Relaxed structures: P63/mmc Mg(0001) on Pnnm FeAs2(010)

14 cells of Mg(0001) on 8 of FeAs2(010), with [01-10] along [201]; the film is strained by +1.6% and −1.2% in the plane and +0.0% along its normal. The learned potential PET-MAD placed the film on the substrate, for up to three pairs of terminations. DFT then relaxed up to 6 Å on each side of the interface, with the rest of the substrate held and the rest of the film rigid, and the same atoms of each slab alone.

The interface (As128Fe64Mg70), relaxed in r2SCAN+rVV10:
262
Lattice="2.8636 10.4822 0 -11.4542 0 0 0 0 48" pbc="T T F"
As -8.588 4.291 6.65
As -5.724 4.291 6.65
As -2.861 4.291 6.65
As 0.003 4.291 6.65
As -8.588 9.532 6.65
As -5.724 9.532 6.65
As -2.861 9.532 6.65
As 0.003 9.532 6.65
Fe -10.023 2.688 7.609
Fe -7.16 2.688 7.609
Fe -4.296 2.688 7.609
Fe -1.433 2.688 7.609
Fe -7.16 7.929 7.609
Fe -4.296 7.929 7.609
Fe -1.433 7.929 7.609
Fe 1.431 7.929 7.609
As -8.586 0.962 8.293
As -5.722 0.962 8.293
As -2.859 0.962 8.293
As 0.005 0.962 8.293
As -8.586 6.203 8.293
As -5.722 6.203 8.293
As -2.859 6.203 8.293
As 0.005 6.203 8.293
As -10.021 3.563 9.681
As -7.157 3.563 9.681
As -4.294 3.563 9.681
As -1.43 3.563 9.681
As -7.157 8.804 9.681
As -4.294 8.804 9.681
As -1.43 8.804 9.681
As 1.433 8.804 9.681
Fe -11.451 0.005 10.469
Fe -8.588 0.005 10.469
Fe -5.724 0.005 10.469
Fe -2.861 0.005 10.469
Fe -8.588 5.246 10.469
Fe -5.724 5.246 10.469
Fe -2.861 5.246 10.469
Fe 0.003 5.246 10.469
As -10.021 1.667 11.286
As -7.157 1.667 11.286
As -4.293 1.667 11.286
As -1.43 1.667 11.286
As -7.157 6.908 11.286
As -4.293 6.908 11.286
As -1.43 6.908 11.286
As 1.434 6.908 11.286
As -8.591 4.306 12.606
As -5.727 4.306 12.606
As -2.864 4.306 12.606
As 0 4.306 12.606
As -8.591 9.547 12.606
As -5.727 9.547 12.606
As -2.864 9.547 12.606
As 0 9.547 12.606
Fe -10.023 2.621 13.424
Fe -7.159 2.621 13.424
Fe -4.295 2.621 13.424
Fe -1.432 2.621 13.424
Fe -7.159 7.862 13.424
Fe -4.295 7.862 13.424
Fe -1.432 7.862 13.424
Fe 1.432 7.862 13.424
As -8.591 0.936 14.242
As -5.727 0.936 14.242
As -2.864 0.936 14.242
As 0 0.936 14.242
As -8.591 6.177 14.242
As -5.727 6.177 14.242
As -2.864 6.177 14.242
As 0 6.177 14.242
As -10.022 3.556 15.582
As -7.159 3.556 15.582
As -4.295 3.556 15.582
As -1.432 3.556 15.582
As -7.159 8.797 15.582
As -4.295 8.797 15.582
As -1.432 8.797 15.582
As 1.432 8.797 15.582
Fe -8.591 0 16.4
Fe -5.727 0 16.4
Fe -2.864 0 16.4
Fe 0 0 16.4
Fe -8.591 5.241 16.4
Fe -5.727 5.241 16.4
Fe -2.864 5.241 16.4
Fe 0 5.241 16.4
As -10.023 1.685 17.218
As -7.159 1.685 17.218
As -4.295 1.685 17.218
As -1.432 1.685 17.218
As -7.159 6.926 17.218
As -4.295 6.926 17.218
As -1.432 6.926 17.218
As 1.432 6.926 17.218
As -8.591 4.306 18.558
As -5.727 4.306 18.558
As -2.864 4.306 18.558
As 0 4.306 18.558
As -8.591 9.547 18.558
As -5.727 9.547 18.558
As -2.864 9.547 18.558
As 0 9.547 18.558
Fe -10.023 2.621 19.376
Fe -7.159 2.621 19.376
Fe -4.295 2.621 19.376
Fe -1.432 2.621 19.376
Fe -7.159 7.862 19.376
Fe -4.295 7.862 19.376
Fe -1.432 7.862 19.376
Fe 1.432 7.862 19.376
As -8.591 0.936 20.194
As -5.727 0.936 20.194
As -2.864 0.936 20.194
As 0 0.936 20.194
As -8.591 6.177 20.194
As -5.727 6.177 20.194
As -2.864 6.177 20.194
As 0 6.177 20.194
As -10.022 3.556 21.534
As -7.159 3.556 21.534
As -4.295 3.556 21.534
As -1.432 3.556 21.534
As -7.159 8.797 21.534
As -4.295 8.797 21.534
As -1.432 8.797 21.534
As 1.432 8.797 21.534
Fe -8.591 0 22.352
Fe -5.727 0 22.352
Fe -2.864 0 22.352
Fe 0 0 22.352
Fe -8.591 5.241 22.352
Fe -5.727 5.241 22.352
Fe -2.864 5.241 22.352
Fe 0 5.241 22.352
As -10.023 1.685 23.17
As -7.159 1.685 23.17
As -4.295 1.685 23.17
As -1.432 1.685 23.17
As -7.159 6.926 23.17
As -4.295 6.926 23.17
As -1.432 6.926 23.17
As 1.432 6.926 23.17
As -8.597 4.291 24.496
As -5.731 4.296 24.502
As -2.859 4.286 24.497
As 0.001 4.28 24.49
As -8.593 9.54 24.503
As -5.724 9.533 24.503
As -2.862 9.534 24.505
As -0.005 9.539 24.503
Fe -10.016 2.607 25.331
Fe -7.162 2.623 25.327
Fe -4.301 2.623 25.325
Fe -1.431 2.605 25.33
Fe -7.159 7.866 25.328
Fe -4.294 7.857 25.336
Fe -1.435 7.864 25.333
Fe 1.429 7.871 25.323
As -8.581 0.922 26.135
As -5.723 0.93 26.127
As -2.864 0.93 26.129
As 0.004 0.925 26.14
As -8.606 6.183 26.11
As -5.739 6.179 26.131
As -2.862 6.172 26.114
As -0.006 6.173 26.088
As -4.308 3.621 27.438
As -10.037 3.582 27.463
As -7.197 3.627 27.45
As -1.427 3.565 27.457
As -4.264 8.836 27.485
As -1.43 8.825 27.5
As 1.42 8.848 27.486
As -7.142 8.856 27.471
Fe -2.85 5.233 28.218
Fe -0.019 5.236 28.17
Fe -8.655 5.284 28.238
Fe -11.445 0.013 28.303
Fe -8.536 0.004 28.301
Fe -5.702 0.027 28.274
Fe -2.886 0.031 28.271
Fe -5.769 5.259 28.279
As -7.096 1.721 28.996
As -4.253 1.725 29.021
As -4.307 6.841 29.039
As -7.25 6.911 29.016
As 1.313 6.905 29.03
As -9.949 1.671 29.056
As -1.393 1.673 29.092
As -1.444 6.84 29.069
Mg -7.094 9.261 30.468
Mg -8.504 3.853 30.645
Mg 1.378 9.752 30.603
Mg -3.925 8.76 30.722
Mg -5.421 3.285 30.9
Mg -0.069 4.744 30.932
Mg -4.462 0.08 31.049
Mg -3.056 5.557 31.113
Mg -6.065 6.136 31.2
Mg -7.908 0.882 31.285
Mg -2.457 2.636 31.261
Mg 0.452 1.706 31.383
Mg -9.072 6.823 31.35
Mg -0.717 7.749 31.362
Mg -5.674 8.065 33.543
Mg -8.732 8.831 33.548
Mg -7.131 2.775 33.597
Mg -10.144 3.559 33.592
Mg -3.397 10.229 33.627
Mg -4.112 2.003 33.675
Mg -1.73 4.299 33.658
Mg -4.799 4.971 33.666
Mg -7.854 5.724 33.742
Mg 0.489 6.476 33.735
Mg -2.63 7.273 33.668
Mg -0.299 9.527 33.68
Mg -9.431 0.529 33.755
Mg -1.083 1.284 33.772
Mg -4.553 0.277 36.239
Mg -7.621 1.026 36.239
Mg -10.689 1.775 36.239
Mg -2.303 2.523 36.239
Mg -5.371 3.272 36.239
Mg -8.439 4.021 36.239
Mg -0.053 4.769 36.239
Mg -3.121 5.518 36.239
Mg -6.189 6.267 36.239
Mg -9.257 7.016 36.239
Mg -0.871 7.764 36.239
Mg -3.939 8.513 36.239
Mg -7.007 9.262 36.239
Mg 1.379 10.011 36.239
Mg -9.36 0.525 38.834
Mg -0.974 1.274 38.834
Mg -4.042 2.022 38.834
Mg -7.11 2.771 38.834
Mg -10.178 3.52 38.834
Mg -1.792 4.269 38.834
Mg -4.86 5.017 38.834
Mg -7.928 5.766 38.834
Mg 0.458 6.515 38.834
Mg -2.61 7.263 38.834
Mg -5.678 8.012 38.834
Mg -8.746 8.761 38.834
Mg -0.36 9.51 38.834
Mg -3.428 10.258 38.834
Mg -4.554 0.277 41.448
Mg -7.622 1.026 41.448
Mg -10.69 1.774 41.448
Mg -2.304 2.523 41.448
Mg -5.372 3.272 41.448
Mg -8.44 4.021 41.448
Mg -0.054 4.769 41.448
Mg -3.122 5.518 41.448
Mg -6.19 6.267 41.448
Mg -9.258 7.016 41.448
Mg -0.872 7.764 41.448
Mg -3.94 8.513 41.448
Mg -7.008 9.262 41.448
Mg 1.378 10.01 41.448

The strained slab of P63/mmc Mg(0001) alone (Mg70), relaxed in r2SCAN+rVV10:
70
Lattice="2.8636 10.4822 0 -11.4542 0 0 0 0 24" pbc="T T F"
Mg -4.566 0.296 6.793
Mg -7.634 1.045 6.801
Mg -10.704 1.793 6.801
Mg -2.317 2.542 6.799
Mg -5.386 3.291 6.794
Mg -8.454 4.039 6.797
Mg -0.066 4.788 6.796
Mg -3.133 5.536 6.796
Mg -6.2 6.288 6.798
Mg -9.268 7.032 6.794
Mg -0.883 7.782 6.806
Mg -3.952 8.531 6.796
Mg -7.02 9.281 6.797
Mg 1.367 10.028 6.8
Mg -9.367 0.537 9.411
Mg -0.98 1.288 9.414
Mg -4.051 2.035 9.41
Mg -7.114 2.785 9.411
Mg -10.182 3.536 9.412
Mg -1.795 4.283 9.41
Mg -4.862 5.03 9.41
Mg -7.932 5.78 9.41
Mg 0.453 6.529 9.409
Mg -2.618 7.275 9.412
Mg -5.686 8.026 9.411
Mg -8.755 8.776 9.41
Mg -0.37 9.524 9.413
Mg -3.436 10.269 9.411
Mg -4.571 0.293 11.998
Mg -7.639 1.042 11.998
Mg -10.707 1.791 11.998
Mg -2.321 2.54 11.998
Mg -5.389 3.288 11.998
Mg -8.457 4.037 11.998
Mg -0.071 4.786 11.998
Mg -3.139 5.535 11.998
Mg -6.207 6.283 11.998
Mg -9.275 7.032 11.998
Mg -0.889 7.781 11.998
Mg -3.957 8.53 11.998
Mg -7.025 9.278 11.998
Mg 1.361 10.027 11.998
Mg -9.378 0.541 14.593
Mg -0.992 1.29 14.593
Mg -4.06 2.039 14.593
Mg -7.128 2.787 14.593
Mg -10.196 3.536 14.593
Mg -1.81 4.285 14.593
Mg -4.878 5.034 14.593
Mg -7.946 5.782 14.593
Mg 0.44 6.531 14.593
Mg -2.628 7.28 14.593
Mg -5.696 8.028 14.593
Mg -8.764 8.777 14.593
Mg -0.378 9.526 14.593
Mg -3.446 10.275 14.593
Mg -4.572 0.293 17.207
Mg -7.64 1.042 17.207
Mg -10.708 1.791 17.207
Mg -2.322 2.539 17.207
Mg -5.39 3.288 17.207
Mg -8.458 4.037 17.207
Mg -0.072 4.786 17.207
Mg -3.14 5.535 17.207
Mg -6.208 6.283 17.207
Mg -9.277 7.032 17.207
Mg -0.89 7.781 17.207
Mg -3.958 8.529 17.207
Mg -7.027 9.278 17.207
Mg 1.359 10.027 17.207
